Relaxed surfaces of FeVO4 (Cmcm)

Miller indices refer to the conventional cell with roughly a = 5.6 Å, b = 8.3 Å, c = 6.1 Å. A slab's termination, or an adsorbate's site, needn't be the most stable one. Unless it was free, the lattice is the bulk crystal's, which may come from another functional.

A (011) slab (12 Fe, 48 O and 12 V atoms), relaxed in r2SCAN+U:
72
Lattice="5.6061 0 0 0 10.3183 0 0 0 29.1966" pbc="T T F"
O 2.803 8.05 7.06
O 2.803 3.022 7.342
O 1.4 5.561 7.4
O 4.206 5.561 7.4
V 2.803 4.707 7.854
Fe 0 6.344 8.413
Fe 2.803 1.667 8.584
V 2.803 8.426 8.588
O 2.803 10.166 8.661
O 1.29 7.729 9.313
O 4.316 7.729 9.313
O 2.803 4.669 9.545
O 1.463 2.272 9.843
O 4.144 2.272 9.843
O 0 5.018 9.813
O 0 10.205 9.814
V 0 1.44 10.393
Fe 0 8.447 10.689
Fe 2.803 3.409 10.971
V 0 5.177 11.465
O 0 6.799 11.787
O 0 1.397 12.042
O 1.471 4.416 12.1
O 4.135 4.416 12.1
O 2.803 1.873 12.225
O 1.326 9.207 12.159
O 4.281 9.207 12.159
O 2.803 6.838 12.353
V 2.803 8.438 12.78
Fe 0 10.206 13.332
Fe 2.803 5.183 13.454
V 2.803 1.853 13.882
O 1.327 1.038 14.446
O 4.279 1.038 14.446
O 2.803 3.434 14.395
O 2.803 8.495 14.449
O 1.476 5.979 14.747
O 4.13 5.979 14.747
O 0 8.839 14.744
O 0 3.583 14.797
V 0 5.163 15.311
Fe 0 1.833 15.739
Fe 2.803 7.129 15.861
V 0 8.897 16.413
O 0 0.179 16.84
O 0 5.143 16.968
O 1.477 8.128 17.034
O 4.129 8.128 17.034
O 1.332 2.6 17.093
O 4.274 2.6 17.093
O 2.803 5.619 17.151
O 2.803 0.217 17.406
V 2.803 1.84 17.728
Fe 0 3.607 18.223
Fe 2.803 8.887 18.504
V 2.803 5.576 18.8
O 2.803 1.999 19.38
O 1.34 4.744 19.35
O 4.266 4.744 19.35
O 2.803 7.129 19.379
O 0 2.346 19.648
O 1.513 9.606 19.88
O 4.093 9.606 19.88
O 0 7.17 20.531
Fe 0 5.351 20.608
V 0 8.91 20.605
Fe 2.803 0.673 20.781
V 0 2.31 21.339
O 1.403 1.455 21.794
O 4.203 1.455 21.794
O 0 3.995 21.85
O 0 9.285 22.133

A (010) slab (8 Fe, 32 O and 8 V atoms), relaxed in r2SCAN+U:
48
Lattice="5.6061 0 0 0 6.1907 0 0 0 31.0698" pbc="T T F"
O 1.375 4.588 7.376
O 4.231 4.588 7.376
V 0 4.589 8.392
Fe 2.803 4.555 8.502
O 2.803 0.037 9.399
O 2.803 2.865 9.354
O 0 3.26 9.45
O 0 5.919 9.446
V 2.803 1.465 10.271
O 1.342 1.479 11.242
O 4.265 1.479 11.242
Fe 0 3.038 11.373
Fe 0 6.106 11.375
O 1.335 4.573 11.583
O 4.271 4.573 11.583
V 2.803 4.574 12.589
O 0 0.144 13.353
O 0 2.814 13.353
O 2.803 3.238 13.568
O 2.803 5.912 13.566
V 0 1.479 14.338
O 1.478 1.48 15.333
O 4.128 1.48 15.333
Fe 2.803 3.027 15.533
Fe 2.803 6.123 15.531
O 1.478 4.575 15.732
O 4.128 4.575 15.732
V 0 4.575 16.727
O 2.803 0.143 17.496
O 2.803 2.816 17.499
O 0 3.239 17.711
O 0 5.91 17.712
V 2.803 1.478 18.475
O 1.335 1.477 19.481
O 4.271 1.477 19.481
Fe 0 3.011 19.69
Fe 0 6.133 19.692
O 1.342 4.574 19.822
O 4.265 4.574 19.822
V 2.803 4.559 20.793
O 0 0.166 21.615
O 0 2.824 21.619
O 2.803 3.13 21.664
O 2.803 5.959 21.712
Fe 2.803 1.458 22.562
V 0 1.494 22.673
O 1.375 1.493 23.688
O 4.231 1.493 23.688

A (112) slab (16 Fe, 64 O and 16 V atoms), relaxed in r2SCAN+U with the first 48 atoms held:
96
Lattice="9.9786 0 0 3.6793 11.1517 0 0 0 23.8619" pbc="T T F"
O 5.928 3.821 9.906
O 10.917 3.821 9.906
O 7.042 6.913 9.855
O 12.031 6.913 9.855
O 8.081 9.574 10.024
O 13.07 9.574 10.024
O 5.202 1.103 10.206
O 10.191 1.103 10.206
V 4.28 4.377 10.276
V 9.269 4.377 10.276
Fe 1.84 2.139 10.644
Fe 6.829 2.139 10.644
Fe 3.679 7.715 10.644
Fe 8.669 7.715 10.644
V 8.068 11.053 11.011
V 13.057 11.053 11.011
O 3.467 3.175 11.081
O 8.456 3.175 11.081
O 4.267 5.856 11.264
O 9.256 5.856 11.264
O 2.741 0.457 11.382
O 7.73 0.457 11.382
O 5.306 8.517 11.433
O 10.295 8.517 11.433
O 3.892 10.771 12.429
O 8.881 10.771 12.429
O 2.778 7.679 12.48
O 7.768 7.679 12.48
O 1.252 2.28 12.598
O 6.242 2.28 12.598
O 2.052 4.96 12.781
O 7.042 4.96 12.781
V 6.119 8.234 12.851
V 11.109 8.234 12.851
Fe 1.84 0.421 13.218
Fe 6.829 0.421 13.218
Fe 3.679 5.997 13.218
Fe 8.669 5.997 13.218
V 6.228 3.759 13.586
V 11.218 3.759 13.586
O 5.306 7.033 13.656
O 10.295 7.033 13.656
O 6.106 9.713 13.838
O 11.096 9.713 13.838
O 3.467 1.222 14.007
O 8.456 1.222 14.007
O 4.58 4.315 13.956
O 9.569 4.315 13.956
O 1.627 2.558 6.938
O 6.617 2.558 6.936
O 3.483 0.16 6.966
O 8.473 0.16 6.967
O 6.16 5.695 7.543
O 11.149 5.696 7.543
V 2.127 0.984 7.561
V 7.116 0.984 7.56
O 7.04 8.471 7.579
O 12.029 8.471 7.579
O 4.663 10.867 7.764
O 9.652 10.867 7.764
Fe 8.059 9.949 8.032
Fe 13.048 9.949 8.032
Fe 1.771 4.051 8.081
Fe 6.761 4.051 8.081
V 6.215 7.206 8.431
V 11.204 7.207 8.431
O 3.501 4.517 8.79
O 8.491 4.517 8.79
O 4.636 7.657 8.889
O 9.625 7.658 8.889
O 2.67 1.535 9.053
O 7.658 1.537 9.053
O 2.85 6.598 14.809
O 7.839 6.6 14.809
O 0.883 0.478 14.973
O 5.872 0.479 14.973
O 2.017 3.619 15.072
O 7.007 3.619 15.072
V 4.294 0.929 15.431
V 9.283 0.929 15.431
Fe 3.747 4.085 15.781
Fe 8.737 4.084 15.781
Fe 6.129 9.338 15.83
Fe 11.118 9.338 15.83
O 4.535 8.42 16.098
O 9.525 8.421 16.098
O 4.348 2.44 16.319
O 9.338 2.44 16.319
V 3.392 7.152 16.302
V 8.382 7.152 16.301
O 7.147 10.817 16.283
O 12.137 10.817 16.283
O 3.892 5.578 16.926
O 8.881 5.578 16.924
O 7.025 7.976 16.896
O 12.014 7.975 16.895

A (001) slab (16 Fe, 64 O and 16 V atoms), relaxed in r2SCAN+U:
96
Lattice="8.2549 0 0 0 11.2123 0 0 0 26.9414" pbc="T T F"
O 5.626 3.289 6.992
O 1.498 10.728 6.992
O 2.764 4.954 7.082
O 6.891 9.064 7.081
Fe 3.823 3.416 7.452
Fe 7.95 10.601 7.452
O 7.27 1.092 7.692
O 3.143 1.713 7.691
V 2.474 0.208 8.234
V 6.601 2.597 8.234
V 2.924 5.666 8.654
O 7.741 6.823 8.718
O 3.614 7.194 8.718
V 7.052 8.352 8.654
O 7.759 3.713 8.809
O 3.631 10.304 8.809
O 3.988 4.33 9.196
O 8.115 9.687 9.196
O 1.398 0.515 9.5
O 5.525 2.29 9.5
O 1.6 5.574 9.661
O 5.728 8.444 9.661
Fe 7.999 5.257 9.913
Fe 3.871 8.76 9.913
O 6.205 5.479 10.535
O 2.078 8.538 10.535
O 6.348 0.043 10.58
O 2.22 2.762 10.58
Fe 4.121 2.95 10.613
Fe 8.248 11.067 10.613
O 0.193 4.27 11.772
O 4.321 9.748 11.772
V 5.301 0.012 11.891
V 1.173 2.793 11.891
V 5.303 5.619 11.937
O 0.2 6.979 11.913
O 4.327 7.038 11.913
V 1.176 8.398 11.937
O 0.204 1.316 11.959
O 4.332 1.489 11.959
O 4.312 4.139 12.104
O 0.184 9.879 12.104
O 2.126 2.841 13.249
O 6.342 5.652 13.229
O 2.214 8.366 13.229
O 6.253 11.177 13.249
Fe 0.052 5.609 13.274
Fe 4.18 8.408 13.274
O 1.913 0.046 13.712
Fe 8.203 0.003 13.667
Fe 4.075 2.802 13.667
O 6.04 2.759 13.712
O 2.002 5.57 13.693
O 6.129 8.447 13.693
O 8.071 4.273 14.838
O 3.943 9.745 14.838
V 2.951 0.013 15.005
O 3.928 1.432 15.028
O 8.055 1.373 15.028
V 7.079 2.792 15.005
O 8.051 6.923 14.982
O 3.923 7.095 14.982
V 2.954 5.618 15.05
V 7.082 8.4 15.05
O 3.934 4.142 15.169
O 8.062 9.876 15.169
Fe 0.007 5.461 16.328
Fe 4.134 8.556 16.328
O 6.177 2.932 16.406
O 1.907 5.649 16.361
O 6.034 8.368 16.361
O 2.05 11.085 16.407
Fe 4.384 3.154 17.028
Fe 0.256 10.863 17.028
O 2.527 2.837 17.281
O 6.655 11.18 17.28
O 6.857 6.121 17.441
O 2.73 7.896 17.441
O 0.14 4.081 17.745
O 4.267 9.936 17.745
O 4.624 4.698 18.133
O 0.496 9.319 18.133
O 0.514 1.217 18.223
O 4.641 1.588 18.223
V 5.331 0.059 18.287
V 1.203 2.746 18.287
V 5.781 5.814 18.707
V 1.654 8.203 18.707
O 0.985 6.698 19.25
O 5.112 7.319 19.25
Fe 0.305 4.995 19.489
Fe 4.432 9.023 19.489
O 1.363 3.458 19.86
O 6.756 5.122 19.95
O 2.629 8.895 19.95
O 5.491 10.56 19.86
